Relaxed structures: Fm-3m NaCl(100) on Amm2 BaTiO3(100)

1 cell of NaCl(100) on 1 of BaTiO3(100), with [01-1] along [011]; the film is strained by +2.4% and +2.1% in the plane and −0.7% along its normal. The learned potential PET-MAD placed the film on the substrate, for up to three pairs of terminations. DFT then relaxed up to 6 Å on each side of the interface, with the rest of the substrate held and the rest of the film rigid, and the same atoms of each slab alone.

The interface (5 Ba, 7 Cl, 7 Na, 15 O and 5 Ti atoms), relaxed in r2SCAN+rVV10:
39
Lattice="4.0134 0 0 0.0106 4.0134 0 0 0 50.4" pbc="T T F"
O 2.067 2.065 6.838
Ba 0.015 4.011 6.885
O 2.048 0.068 8.744
O 0.071 2.046 8.744
Ti 1.984 1.973 8.73
Ba 0.006 0.003 10.781
O 2.067 2.062 10.772
O 2.055 0.081 12.742
Ti 1.97 1.965 12.742
O 0.087 2.055 12.742
Ba 0.005 0.005 14.728
O 2.067 2.062 14.728
O 2.055 0.081 16.714
Ti 1.97 1.965 16.714
O 0.087 2.055 16.714
Ba 0.005 0.005 18.7
O 2.067 2.062 18.7
O 2.058 0.093 20.683
Ti 1.96 1.955 20.675
O 0.098 2.058 20.683
Ba 0.003 0.003 22.707
O 2.077 2.072 22.669
Ti 1.946 1.941 24.593
O 2.077 0.122 24.656
O 0.127 2.076 24.656
Na 0.055 0.056 26.552
Cl 2.117 2.113 27.083
Cl 0.073 0.083 29.687
Na 2.081 2.087 29.789
Na 0.071 0.084 32.499
Cl 2.083 2.091 32.499
Cl 0.071 0.084 35.256
Na 2.083 2.091 35.256
Na 0.071 0.084 38.013
Cl 2.083 2.091 38.013
Cl 0.071 0.082 40.759
Na 2.095 2.096 40.79
Na 0.074 0.083 43.477
Cl 2.085 2.087 43.578

The strained slab of Fm-3m NaCl(100) alone (7 Cl and 7 Na atoms), relaxed in r2SCAN+rVV10:
14
Lattice="4.0134 0 0 0.0106 4.0134 0 0 0 30.24" pbc="T T F"
Cl 2.08 2.09 6.801
Na 0.068 0.082 6.903
Cl 0.067 0.085 9.615
Na 2.078 2.09 9.58
Na 0.067 0.087 12.36
Cl 2.079 2.094 12.36
Cl 0.067 0.087 15.117
Na 2.079 2.094 15.117
Na 0.067 0.087 17.874
Cl 2.079 2.094 17.874
Cl 0.068 0.086 20.62
Na 2.091 2.099 20.651
Na 0.071 0.086 23.338
Cl 2.082 2.091 23.44

The interface (5 Ba, 7 Cl, 7 Na, 15 O and 5 Ti atoms), relaxed in r2SCAN+rVV10:
39
Lattice="4.0134 0 0 0.0106 4.0134 0 0 0 50.4" pbc="T T F"
O 2.101 0.146 6.533
O 0.157 2.097 6.532
Ti 1.956 1.95 6.653
Ba 0.008 0.006 8.45
O 2.075 2.068 8.531
O 2.066 0.1 10.518
Ti 1.951 1.947 10.534
O 0.108 2.064 10.518
Ba 0.005 0.005 12.499
O 2.067 2.062 12.499
O 2.055 0.081 14.485
Ti 1.97 1.965 14.485
O 0.087 2.055 14.485
Ba 0.005 0.005 16.471
O 2.067 2.062 16.471
O 2.055 0.081 18.456
Ti 1.97 1.965 18.456
O 0.087 2.055 18.456
Ba 0.008 0.008 20.416
O 2.065 2.059 20.435
O 2.045 0.067 22.439
O 0.072 2.045 22.439
Ti 1.986 1.981 22.467
Ba 0.01 0.01 24.282
O 2.059 2.054 24.395
Na 2.042 2.04 27.06
Cl 0.031 0.035 27.352
Cl 2.04 2.04 29.992
Na 0.027 0.033 30.064
Cl 0.026 0.033 32.793
Na 2.038 2.04 32.793
Na 0.026 0.033 35.55
Cl 2.038 2.04 35.55
Cl 0.026 0.033 38.307
Na 2.038 2.04 38.307
Na 0.038 0.038 41.084
Cl 2.039 2.038 41.053
Na 2.042 2.039 43.771
Cl 0.029 0.03 43.872
